Relaxed structures from a DFT study of an O vacancy in amorphous In-Ga-Zn oxide (In:Ga:Zn = 10:1:1)

They can include metastable forms and reference structures, such as a clean host or a free molecule. Learned potentials proposed many of the starting structures, and made any amorphous part.

A periodic cell (Ga6In60O104Zn6), relaxed in HSE06:
176
Lattice="13.3636 0 0 0 13.3636 0 0 0 13.3636" pbc="T T T"
In 4.201 12.618 0.02
In 4.28 3.307 0.19
O 3.459 8.131 0.224
In 6.387 10.017 0.16
In 10.763 3.507 0.342
O 0.917 6.104 0.557
In 8.178 6.373 0.654
O 2.208 13.005 0.751
O 4.329 5.524 0.92
O 1.462 9.849 0.934
O 11.278 1.536 0.986
In 7.646 3.26 1.068
O 12.629 4.015 1.141
Zn 8.305 12.57 1.199
O 2.563 3.123 1.34
O 6.735 8.177 1.289
O 4.62 10.656 1.327
O 10.058 9.715 1.469
In 2.71 6.747 1.555
In 12.974 9.337 1.615
O 7.898 1.121 1.765
O 5.687 2.869 1.811
O 7.416 10.97 1.796
O 4.543 0.193 1.879
O 7.176 5.11 1.98
O 10.134 12.701 2.057
In 2.581 1.171 2.198
In 13.127 2.059 2.23
O 9.575 3.284 2.219
O 12.316 7.575 2.284
In 2.871 10.044 2.401
In 13.119 5.669 2.506
Zn 5.231 4.678 2.578
In 8.289 9.119 2.585
O 8.878 7.06 2.697
In 9.883 1.264 2.805
Zn 5.516 7.886 2.817
In 6.113 1.027 2.858
O 12.58 10.884 2.917
O 3.656 8.159 3.009
In 10.552 10.985 3.103
In 5.604 11.196 3.068
O 1.671 6.322 3.297
Zn 10.739 7.422 3.369
O 0.53 3.851 3.524
O 11.637 2.25 3.841
O 11.437 5.639 3.843
O 5.58 6.186 3.85
O 3.564 11.43 3.822
O 1.507 9.369 3.913
O 6.498 9.354 3.871
In 7.654 5.954 3.954
O 4.091 3.785 4.064
In 10.321 3.977 4.088
O 9.934 9.077 4.111
O 6.617 12.593 4.064
O 3.153 1.097 4.308
In 2.298 4.641 4.347
O 8.382 4.214 4.719
In 0.246 10.707 4.679
O 9.101 1.207 4.833
O 5.993 1.6 4.846
In 2.619 7.936 4.945
Ga 2.921 12.744 4.949
O 10.09 11.523 5.04
Ga 4.369 2.413 5.253
In 13.021 3.211 5.262
O 1.079 12.442 5.382
O 3.177 6.059 5.745
In 7.548 2.653 5.786
Ga 9.625 13.077 5.817
In 5.242 5.732 5.927
O 7.004 6.979 5.928
In 6.336 9.014 5.925
O 12.379 9.87 6.038
In 10.261 9.644 6.141
In 6.224 12.781 6.064
O 11.207 3.853 6.168
O 1.375 4.009 6.17
O 4.21 8.841 6.207
O 5.777 3.726 6.334
O 0.956 7.473 6.293
O 4.046 12.497 6.392
O 13.21 1.841 6.797
O 11.114 0.07 6.888
O 3.594 2.276 6.947
O 8.313 9.145 6.898
Ga 12.896 8.356 6.955
O 6.104 10.817 7.022
O 8.212 12.668 6.953
O 11.144 7.645 7.06
In 0.039 13.152 7.062
In 10.963 2.08 7.263
O 9.03 5.424 7.429
In 1.631 5.769 7.388
O 8.77 2.343 7.475
In 11.142 5.588 7.523
In 3.928 10.524 7.524
O 6.08 0.842 7.602
In 1.619 2.574 7.86
In 8.112 7.174 7.892
O 5.098 5.715 7.993
O 1.872 10.515 8.01
O 1.858 0.366 8.129
In 4.051 0.465 8.142
O 13.088 5.166 8.207
O 10.309 10.404 8.222
In 8.079 10.867 8.166
In 4.691 3.66 8.274
O 2.639 4.305 8.734
O 13.052 8.692 8.741
In 7.854 0.78 8.768
O 2.443 6.958 8.934
In 8.639 3.947 8.955
O 6.573 7.928 9.019
O 12.913 12.536 8.996
In 4.587 7.347 9.095
O 11.597 2.216 9.186
O 3.969 12.022 9.221
In 1.645 8.863 9.41
O 3.922 9.293 9.4
O 10.653 4.841 9.51
In 11.143 8.798 9.5
In 10.978 12.004 9.53
O 8.982 12.469 9.535
O 6.322 3.416 9.584
In 1.782 11.977 9.566
O 3.969 1.942 9.687
O 9.23 7.949 9.733
O 0.785 2.524 9.827
O 6.998 10.612 9.943
In 12.597 4.071 10.008
Zn 13.079 0.874 10.138
O 8.816 2.191 10.149
O 8.096 5.512 10.149
O 6.697 0.247 10.425
In 2.432 5.5 10.571
In 4.966 10.773 10.645
Ga 10.516 1.977 10.694
In 7.439 8.591 10.8
O 4.511 6.109 10.914
O 11.692 7.232 10.897
O 1.099 10.387 10.865
In 5.657 1.84 11.024
In 9.871 6.201 10.986
O 11.104 10.398 10.989
O 1.397 0.015 11.074
O 11.301 0.322 11.086
In 6.384 4.951 11.077
In 2.401 1.945 11.161
In 7.847 12.062 11.341
O 0.458 5.109 11.394
O 1.697 7.769 11.371
O 11.338 3.262 11.715
O 5.589 8.987 11.832
Zn 12.855 10.642 11.882
O 2.847 3.912 11.974
O 3.453 11.193 12.007
In 13.283 7.08 12.2
O 6.907 6.582 12.317
O 8.296 9.854 12.274
O 4.128 1.31 12.436
In 2.373 9.511 12.45
O 6.115 3.388 12.453
O 6.045 11.833 12.476
O 0.801 1.899 12.725
In 4.995 7.111 12.796
O 9.671 7.196 12.833
In 10.235 9.21 12.811
O 9.08 12.762 12.814
Ga 0.91 0.034 12.91
O 12.403 9.001 12.994
O 12.833 12.231 13.056
O 8.943 4.406 13.194
In 11.026 13.191 13.223
In 1.059 3.948 13.265

A periodic cell (Ga6In60O104Zn6), relaxed in r2SCAN:
176
Lattice="13.3636 0 0 0 13.3636 0 0 0 13.3636" pbc="T T T"
O 0.443 1.871 0.031
In 4.197 12.642 0.043
In 4.242 3.348 0.148
In 6.372 10.08 0.238
In 10.666 3.638 0.284
O 3.462 8.202 0.272
O 0.936 6.144 0.572
In 8.157 6.511 0.639
O 11.103 1.62 0.913
O 4.293 5.539 0.86
O 1.492 9.958 0.926
O 2.247 13.057 0.858
In 7.653 3.389 1.011
O 12.517 4.204 1.07
Zn 8.287 12.621 1.164
O 6.74 8.229 1.295
O 2.554 3.128 1.377
O 4.676 10.77 1.408
O 10.019 9.773 1.456
In 2.702 6.773 1.584
In 13.016 9.372 1.605
O 7.875 1.2 1.711
O 5.663 2.99 1.737
O 4.602 0.179 1.93
O 7.14 5.205 1.929
O 7.408 11.099 1.914
In 12.905 2.237 1.972
O 10.108 12.758 2.009
O 9.562 3.407 2.202
In 2.654 1.202 2.324
O 12.29 7.619 2.265
In 2.931 10.046 2.402
Zn 5.197 4.756 2.553
In 13.076 5.718 2.585
In 8.277 9.184 2.639
In 6.087 1.239 2.75
O 8.865 7.112 2.703
In 9.821 1.331 2.779
Zn 5.546 7.934 2.851
O 12.596 10.958 2.854
O 3.675 8.136 3.026
In 10.566 11.058 3.073
O 0.751 1.116 3.233
O 1.677 6.304 3.338
In 5.665 11.455 3.253
O 0.435 3.844 3.428
Zn 10.715 7.485 3.367
O 11.577 2.186 3.762
O 5.582 6.195 3.833
O 1.468 9.319 3.833
O 3.55 11.414 3.847
O 11.385 5.743 3.909
O 6.488 9.381 3.9
O 4.113 3.737 4.042
In 7.694 5.914 3.956
O 9.938 9.151 4.101
In 10.457 3.967 4.206
In 2.24 4.516 4.298
O 3.318 1.08 4.383
In 0.24 10.718 4.614
O 8.418 4.135 4.67
O 9.072 1.1 4.821
O 6.081 1.454 4.78
In 0.076 2.322 4.91
In 2.564 7.859 4.917
Ga 2.973 12.731 4.961
O 10.317 11.593 5.059
Ga 4.472 2.395 5.295
O 1.2 12.336 5.437
O 3.124 5.929 5.727
In 7.619 2.561 5.778
In 5.218 5.663 5.876
O 6.983 6.917 5.933
In 6.289 8.947 5.944
In 6.211 12.623 5.888
Ga 9.617 13.031 5.896
O 12.43 9.839 6.019
O 1.329 3.714 6.078
In 10.287 9.652 6.133
O 11.322 3.724 6.167
O 5.792 3.637 6.27
O 0.928 7.39 6.255
O 4.121 8.747 6.288
O 4.02 12.467 6.46
O 13.322 1.38 6.791
O 8.131 12.454 6.824
Ga 12.879 8.291 6.917
O 8.314 9.086 6.871
O 3.641 2.22 6.977
O 11.141 7.601 7.041
O 6.029 10.709 7.086
In 11.17 1.987 7.245
O 9.033 5.389 7.338
In 1.608 5.647 7.314
O 10.76 13.36 7.323
In 11.166 5.497 7.407
In 0.639 12.664 7.388
O 6.182 0.783 7.455
O 8.815 2.301 7.472
In 3.892 10.537 7.545
In 1.602 2.487 7.852
In 8.107 7.124 7.922
O 5.1 5.682 7.955
O 1.822 10.829 8.124
In 4.231 0.454 8.175
O 13.115 5.146 8.201
O 10.323 10.382 8.178
In 8.036 10.772 8.16
In 4.708 3.641 8.267
O 2.073 0.405 8.488
In 7.908 0.739 8.702
O 2.621 4.257 8.722
O 13.055 8.746 8.688
In 8.653 3.928 8.897
O 2.391 6.952 8.857
In 4.523 7.365 8.979
O 6.521 7.92 9.025
O 11.662 2.256 9.209
O 12.986 12.523 9.174
O 4.116 12.028 9.286
In 10.957 12.126 9.286
In 1.602 8.884 9.408
O 3.799 9.31 9.411
O 6.406 3.448 9.534
O 10.646 4.862 9.461
In 11.139 8.838 9.497
O 8.931 12.407 9.491
O 4.152 1.983 9.697
O 9.21 7.996 9.736
O 0.809 2.526 9.905
In 12.584 4.109 10.004
O 8.095 5.585 10.028
O 7.005 10.544 9.964
In 2.079 12.007 10.027
Zn 13.073 0.885 10.159
O 8.801 2.19 10.17
O 6.687 0.215 10.354
In 2.382 5.537 10.532
Ga 10.515 2.012 10.681
In 5.015 10.753 10.683
O 11.718 7.236 10.85
O 4.467 6.119 10.873
In 7.414 8.543 10.855
O 1.056 10.368 10.924
In 2.545 1.959 11.032
In 6.39 5.026 10.988
In 9.875 6.219 10.95
O 11.042 10.452 10.975
O 11.281 0.354 11.07
In 5.827 1.875 11.051
O 1.392 0.192 11.316
In 7.856 12.028 11.315
O 0.438 5.128 11.419
O 1.71 7.747 11.354
O 11.328 3.32 11.697
Zn 12.773 10.719 11.847
O 5.527 9.037 11.881
O 3.345 11.303 11.908
O 2.773 3.868 11.965
O 6.893 6.682 12.24
In 13.261 7.115 12.225
O 8.235 9.908 12.324
O 4.176 1.339 12.431
O 6.124 3.482 12.425
In 2.351 9.517 12.455
O 6.004 11.857 12.466
In 4.94 7.134 12.755
O 9.653 7.282 12.778
In 10.225 9.3 12.786
O 9.012 12.852 12.784
O 12.418 9.037 12.977
Ga 0.861 0.072 13.118
O 8.883 4.555 13.08
O 12.802 12.237 13.114
In 10.984 13.228 13.174
In 1.027 4.004 13.279

A periodic cell (Ga6In60O104Zn6), relaxed in HSE06:
176
Lattice="13.3636 0 0 0 13.3636 0 0 0 13.3636" pbc="T T T"
O 0.431 1.877 0.029
In 4.199 12.642 0.028
In 4.248 3.332 0.141
In 6.374 10.076 0.238
In 10.676 3.621 0.288
O 3.449 8.182 0.254
O 0.934 6.13 0.553
In 8.144 6.497 0.642
O 2.25 13.063 0.824
O 11.105 1.612 0.914
O 4.28 5.536 0.867
O 1.5 9.928 0.955
In 7.693 3.379 1.114
O 12.521 4.192 1.069
Zn 8.312 12.615 1.181
O 2.565 3.096 1.341
O 6.751 8.236 1.304
O 4.685 10.764 1.413
O 10.013 9.771 1.463
In 2.693 6.767 1.573
In 13.014 9.363 1.602
O 5.687 2.987 1.731
O 7.88 1.19 1.757
O 4.596 0.211 1.888
O 7.408 11.09 1.911
In 12.903 2.238 1.969
O 7.15 5.209 1.96
O 10.118 12.756 2.037
O 9.591 3.371 2.244
In 2.658 1.19 2.301
O 12.317 7.62 2.287
In 2.944 10.038 2.415
Zn 5.191 4.754 2.552
In 13.076 5.706 2.581
In 8.277 9.182 2.635
In 6.073 1.228 2.749
O 8.855 7.119 2.716
In 9.843 1.312 2.806
Zn 5.542 7.929 2.851
O 12.594 10.919 2.87
O 3.667 8.124 3.015
In 10.572 11.052 3.08
O 0.76 1.113 3.202
O 1.67 6.295 3.318
In 5.679 11.435 3.257
O 0.45 3.836 3.424
Zn 10.716 7.485 3.357
O 11.603 2.184 3.78
O 5.593 6.189 3.848
O 3.558 11.435 3.813
O 11.382 5.724 3.871
O 1.506 9.344 3.875
O 6.49 9.378 3.9
O 4.083 3.736 4.029
In 7.693 5.926 3.965
O 9.93 9.164 4.106
In 10.472 3.96 4.219
In 2.23 4.533 4.307
O 3.319 1.068 4.367
In 0.237 10.706 4.624
O 8.437 4.171 4.687
O 9.081 1.114 4.826
O 6.085 1.491 4.766
In 0.123 2.29 4.882
In 2.566 7.867 4.924
Ga 2.978 12.721 4.953
O 10.345 11.607 5.062
Ga 4.465 2.401 5.277
O 1.206 12.315 5.446
O 3.115 5.942 5.72
In 7.617 2.591 5.758
In 5.21 5.681 5.881
O 6.961 6.944 5.947
In 6.277 8.962 5.933
In 6.204 12.603 5.889
Ga 9.605 13.035 5.888
O 12.428 9.827 6.016
O 1.335 3.703 6.069
In 10.289 9.671 6.131
O 11.264 3.748 6.198
O 5.781 3.658 6.256
O 0.942 7.402 6.277
O 4.114 8.779 6.257
O 4.007 12.447 6.461
O 13.33 1.38 6.766
O 8.126 12.411 6.781
Ga 12.877 8.287 6.926
O 8.313 9.104 6.877
O 3.654 2.215 6.967
O 11.15 7.591 7.023
O 6.019 10.694 7.095
In 11.194 2.002 7.235
O 10.706 0.045 7.33
In 1.611 5.659 7.322
O 9.021 5.433 7.391
In 11.157 5.51 7.427
In 0.672 12.657 7.393
O 6.177 0.723 7.468
O 8.755 2.329 7.47
In 3.887 10.527 7.55
In 1.615 2.485 7.833
O 5.045 5.691 7.942
In 8.107 7.172 7.911
In 4.227 0.441 8.165
In 4.709 3.644 8.248
O 13.119 5.152 8.188
O 10.323 10.389 8.177
O 1.833 10.836 8.153
In 8.023 10.787 8.156
O 2.079 0.407 8.48
In 7.903 0.766 8.707
O 2.623 4.252 8.701
O 13.051 8.748 8.695
In 8.646 3.948 8.899
O 2.382 6.943 8.89
In 4.519 7.348 9.016
O 6.527 7.858 9.08
O 12.946 12.543 9.123
O 11.677 2.281 9.194
O 4.125 12.023 9.3
In 10.932 12.149 9.251
In 1.593 8.883 9.431
O 3.802 9.295 9.399
O 6.384 3.473 9.524
O 10.669 4.878 9.462
In 11.141 8.867 9.513
O 8.911 12.415 9.473
O 4.146 1.976 9.674
O 9.217 7.998 9.732
O 0.823 2.527 9.879
In 12.6 4.118 9.987
O 7.011 10.54 9.965
In 2.107 11.998 10.043
Zn 13.075 0.887 10.128
O 8.823 2.211 10.139
O 8.128 5.534 10.118
O 6.726 0.258 10.383
In 2.388 5.495 10.515
Ga 10.529 2.044 10.66
In 5.02 10.729 10.682
O 4.453 6.107 10.88
In 9.897 6.244 10.931
O 11.719 7.267 10.871
In 7.422 8.54 10.869
O 1.057 10.39 10.932
In 5.8 1.889 11.035
In 2.548 1.953 11.01
In 6.388 5.02 11.005
O 11.031 10.447 10.985
O 11.27 0.38 11.051
O 1.395 0.194 11.295
In 7.848 12.039 11.31
O 0.452 5.134 11.398
O 1.693 7.79 11.366
O 11.325 3.34 11.695
O 5.536 9.028 11.884
Zn 12.761 10.722 11.851
O 3.357 11.281 11.91
O 2.759 3.848 11.955
In 13.274 7.115 12.215
O 6.867 6.666 12.268
O 8.235 9.888 12.324
O 4.166 1.327 12.402
O 6.069 3.48 12.393
In 2.338 9.527 12.473
O 6.001 11.84 12.454
In 4.923 7.127 12.747
O 9.632 7.267 12.776
In 10.216 9.283 12.801
O 9.029 12.803 12.788
O 12.409 9.037 12.991
Ga 0.859 0.087 13.099
O 12.791 12.266 13.094
In 10.982 13.251 13.142
O 8.876 4.51 13.163
In 1.032 3.995 13.273

A periodic cell (Ga6In60O104Zn6), relaxed in r2SCAN:
176
Lattice="13.3636 0 0 0 13.3636 0 0 0 13.3636" pbc="T T T"
O 0.461 1.829 0.02
In 6.366 9.998 0.137
In 4.261 3.324 0.206
In 10.644 3.604 0.3
O 3.453 8.213 0.267
O 0.923 6.124 0.566
In 8.137 6.454 0.636
O 11.106 1.586 0.923
O 4.256 5.553 0.915
O 2.242 12.967 0.868
O 1.363 9.793 0.951
In 7.633 3.32 1.125
O 12.511 4.174 1.059
O 4.595 10.704 1.242
Zn 8.337 12.585 1.237
O 6.676 8.201 1.291
O 2.554 3.083 1.371
O 10.268 9.806 1.424
In 12.719 9.456 1.474
In 2.651 6.83 1.591
O 7.907 1.149 1.76
O 5.658 2.895 1.839
O 7.429 10.975 1.758
O 4.641 0.119 1.89
In 12.923 2.218 1.959
O 7.11 5.182 1.969
O 10.155 12.72 2.087
O 9.57 3.376 2.241
In 2.707 1.164 2.303
O 12.319 7.643 2.277
In 2.838 10.173 2.286
Zn 5.176 4.718 2.593
In 13.06 5.725 2.556
In 8.322 9.203 2.586
O 8.856 7.139 2.658
In 9.843 1.305 2.823
Zn 5.44 7.965 2.832
In 6.146 1.056 2.897
O 12.737 10.817 3.019
In 5.609 11.247 3.009
O 3.541 8.312 3.057
O 0.801 1.138 3.221
In 10.708 11.079 3.196
Zn 10.721 7.486 3.341
O 0.458 3.885 3.412
O 1.634 6.408 3.355
O 11.617 2.2 3.755
O 5.516 6.256 3.82
O 3.596 11.368 3.81
O 11.372 5.745 3.881
In 7.648 5.977 3.94
O 6.471 9.392 3.856
O 6.666 12.599 4.043
O 4.061 3.809 4.077
O 9.939 9.164 4.065
In 10.454 3.968 4.206
O 3.387 1.053 4.35
In 2.206 4.621 4.323
In 0.631 10.262 4.61
O 8.425 4.232 4.678
O 9.14 1.214 4.889
O 6.077 1.628 4.877
In 0.111 2.344 4.881
Ga 2.978 12.714 4.929
In 2.528 7.968 4.998
O 10.149 11.589 5.109
Ga 4.449 2.463 5.298
O 1.249 12.189 5.382
O 3.098 6.025 5.742
In 7.622 2.703 5.822
In 5.185 5.744 5.89
O 6.982 6.963 5.896
In 6.31 9.005 5.921
O 12.435 9.791 5.923
Ga 9.584 13.092 5.925
In 6.221 12.807 6.041
O 1.32 3.749 6.083
In 10.29 9.668 6.119
O 11.302 3.749 6.172
O 5.77 3.746 6.312
O 0.851 7.344 6.258
O 4.166 8.78 6.309
O 4.063 12.505 6.419
O 13.33 1.383 6.748
Ga 12.835 8.295 6.923
O 8.312 9.124 6.852
O 3.616 2.255 6.971
O 6.063 10.797 7.021
O 8.127 12.602 6.95
O 11.094 7.614 7.12
In 11.173 2.002 7.228
O 10.787 0.007 7.317
In 1.585 5.652 7.338
In 0.618 12.635 7.289
O 9.008 5.393 7.362
In 11.144 5.494 7.432
O 8.805 2.34 7.505
In 3.916 10.573 7.531
O 6.133 0.907 7.585
In 1.582 2.494 7.845
In 8.111 7.152 7.877
O 5.07 5.718 7.97
O 1.836 10.82 8.094
In 4.17 0.493 8.184
O 13.093 5.135 8.22
O 10.314 10.401 8.155
In 8.051 10.814 8.155
In 4.705 3.667 8.273
O 2.035 0.391 8.435
O 2.607 4.267 8.727
O 13.05 8.796 8.674
In 7.915 0.769 8.751
In 8.638 3.94 8.937
O 2.382 6.964 8.861
In 4.519 7.384 9.006
O 6.519 7.948 8.962
O 13.002 12.511 9.119
O 11.664 2.241 9.204
O 4.109 12.045 9.264
In 10.965 12.135 9.26
In 1.603 8.893 9.387
O 3.802 9.33 9.389
O 10.628 4.838 9.472
In 11.124 8.827 9.456
O 8.951 12.421 9.53
O 6.387 3.454 9.564
O 4.109 2.006 9.712
O 9.199 7.99 9.717
O 0.807 2.517 9.901
O 7.002 10.554 9.944
In 12.575 4.096 10.014
In 2.048 12.008 9.976
Zn 13.08 0.868 10.121
O 8.079 5.587 10.074
O 8.809 2.196 10.205
O 6.705 0.228 10.408
In 2.389 5.531 10.538
Ga 10.529 1.999 10.686
In 5 10.754 10.659
O 11.72 7.211 10.796
In 7.394 8.522 10.796
O 4.463 6.117 10.886
In 9.875 6.224 10.938
O 1.047 10.369 10.9
O 11.014 10.452 10.927
In 6.38 5.005 11.034
O 11.304 0.342 11.075
In 5.791 1.877 11.056
In 2.517 1.966 11.065
O 1.385 0.171 11.306
O 1.705 7.747 11.346
In 7.864 12.025 11.325
O 0.444 5.11 11.416
O 11.324 3.311 11.71
O 5.503 8.985 11.806
Zn 12.746 10.721 11.766
O 3.322 11.288 11.886
O 2.783 3.869 11.991
In 13.257 7.088 12.191
O 6.877 6.667 12.263
O 8.227 9.846 12.286
O 4.149 1.319 12.434
O 5.996 11.808 12.421
O 6.088 3.461 12.459
In 2.312 9.512 12.451
In 10.205 9.28 12.726
In 4.925 7.107 12.784
O 9.662 7.242 12.792
O 12.39 9.003 12.848
O 9.046 12.745 12.831
Ga 0.869 0.027 13.114
O 8.831 4.484 13.146
O 12.807 12.176 13.124
In 11.001 13.203 13.175
In 1.038 3.993 13.29
In 4.206 12.651 13.35

A periodic cell (Ga6In60O104Zn6), relaxed in HSE06:
176
Lattice="13.3636 0 0 0 13.3636 0 0 0 13.3636" pbc="T T T"
O 0.441 1.844 0.015
In 6.385 10.004 0.138
In 4.27 3.302 0.187
In 10.653 3.585 0.304
O 3.432 8.203 0.264
O 0.922 6.108 0.543
In 8.123 6.437 0.642
O 2.251 12.998 0.826
O 11.104 1.577 0.924
O 4.25 5.556 0.915
O 1.377 9.817 0.967
O 12.514 4.161 1.058
In 7.677 3.311 1.227
O 4.616 10.704 1.243
O 2.569 3.057 1.328
O 6.693 8.215 1.301
Zn 8.369 12.58 1.25
O 10.233 9.787 1.444
In 12.752 9.424 1.496
In 2.646 6.804 1.578
O 7.914 1.14 1.807
O 5.68 2.895 1.819
O 7.431 10.976 1.77
O 4.637 0.151 1.851
In 12.918 2.216 1.957
O 7.122 5.182 2
O 10.164 12.713 2.125
In 2.711 1.159 2.283
O 9.601 3.34 2.285
O 12.318 7.62 2.266
In 2.879 10.129 2.276
Zn 5.17 4.712 2.588
In 13.056 5.706 2.553
In 8.326 9.196 2.583
O 8.842 7.138 2.676
Zn 5.452 7.947 2.837
In 6.13 1.048 2.892
In 9.863 1.284 2.854
O 3.544 8.281 3.05
O 12.729 10.773 3.034
In 5.62 11.223 3.01
O 0.81 1.14 3.192
In 10.711 11.062 3.204
O 1.622 6.394 3.326
Zn 10.716 7.477 3.333
O 0.472 3.876 3.409
O 11.64 2.197 3.773
O 5.533 6.241 3.835
O 3.597 11.358 3.779
O 11.372 5.725 3.855
O 6.473 9.39 3.861
In 7.65 5.979 3.956
O 4.023 3.798 4.054
O 9.932 9.166 4.078
O 6.594 12.605 4.062
In 10.467 3.961 4.222
O 3.39 1.03 4.331
In 2.195 4.641 4.332
In 0.625 10.254 4.628
O 8.444 4.256 4.699
O 6.082 1.671 4.847
O 9.146 1.211 4.894
In 0.152 2.319 4.855
Ga 2.991 12.691 4.914
In 2.52 7.992 5
O 10.175 11.593 5.12
Ga 4.441 2.466 5.275
O 1.262 12.173 5.393
O 3.087 6.047 5.727
In 7.612 2.725 5.805
In 5.173 5.767 5.894
O 6.962 6.988 5.912
In 6.301 9.018 5.915
O 12.434 9.783 5.938
Ga 9.579 13.091 5.924
O 1.321 3.746 6.075
In 10.295 9.676 6.124
In 6.214 12.777 6.06
O 11.251 3.768 6.202
O 5.752 3.77 6.294
O 0.863 7.358 6.283
O 4.161 8.815 6.284
O 4.057 12.481 6.417
O 13.342 1.384 6.724
Ga 12.832 8.29 6.939
O 8.308 9.14 6.863
O 8.124 12.58 6.94
O 3.623 2.249 6.954
O 6.059 10.784 7.036
O 11.099 7.605 7.108
In 11.2 2.014 7.218
O 10.746 0.05 7.329
In 1.585 5.667 7.343
In 0.648 12.631 7.292
O 8.996 5.434 7.412
O 8.748 2.365 7.498
In 11.134 5.505 7.452
In 3.91 10.565 7.54
O 6.124 0.862 7.584
In 1.595 2.497 7.824
In 8.11 7.194 7.873
O 5.011 5.733 7.956
O 1.846 10.824 8.123
In 4.164 0.483 8.17
In 4.703 3.675 8.245
O 13.094 5.145 8.209
O 10.312 10.402 8.162
In 8.051 10.822 8.163
O 2.041 0.392 8.426
In 7.919 0.781 8.738
O 2.608 4.267 8.703
O 13.044 8.788 8.691
In 8.63 3.955 8.937
O 2.369 6.96 8.895
In 4.511 7.373 9.039
O 6.524 7.882 9.026
O 12.973 12.529 9.075
O 11.68 2.269 9.187
In 10.952 12.148 9.24
O 4.117 12.042 9.272
In 1.592 8.895 9.411
O 3.807 9.319 9.384
O 6.364 3.487 9.541
O 10.647 4.854 9.476
In 11.124 8.849 9.479
O 8.942 12.425 9.523
O 4.106 2.003 9.681
O 9.205 7.989 9.718
O 0.821 2.522 9.87
O 7.01 10.551 9.949
In 12.588 4.106 9.998
In 2.074 12.005 9.988
Zn 13.085 0.874 10.087
O 8.828 2.208 10.167
O 8.111 5.532 10.162
O 6.741 0.268 10.417
In 2.391 5.492 10.518
Ga 10.539 2.031 10.66
In 5.008 10.737 10.659
O 11.713 7.243 10.832
In 7.407 8.525 10.815
O 4.441 6.118 10.895
In 9.891 6.241 10.929
O 1.049 10.396 10.908
O 11.013 10.446 10.942
O 11.295 0.369 11.048
In 5.775 1.893 11.022
In 2.525 1.964 11.034
In 6.366 5.011 11.036
O 1.391 0.181 11.283
In 7.859 12.046 11.322
O 0.454 5.12 11.393
O 1.687 7.795 11.36
O 11.318 3.327 11.708
O 5.517 8.985 11.819
Zn 12.74 10.725 11.783
O 3.338 11.272 11.886
O 2.765 3.85 11.973
In 13.27 7.091 12.185
O 6.846 6.65 12.293
O 8.237 9.833 12.29
O 4.149 1.307 12.392
O 6.03 3.465 12.404
O 6 11.801 12.41
In 2.301 9.529 12.464
In 4.906 7.113 12.78
O 9.633 7.229 12.792
In 10.204 9.258 12.755
O 9.062 12.718 12.832
O 12.387 9.009 12.88
Ga 0.869 0.053 13.091
O 12.799 12.22 13.099
In 11.001 13.234 13.131
O 8.828 4.442 13.228
In 1.04 3.982 13.28
In 4.211 12.659 13.332
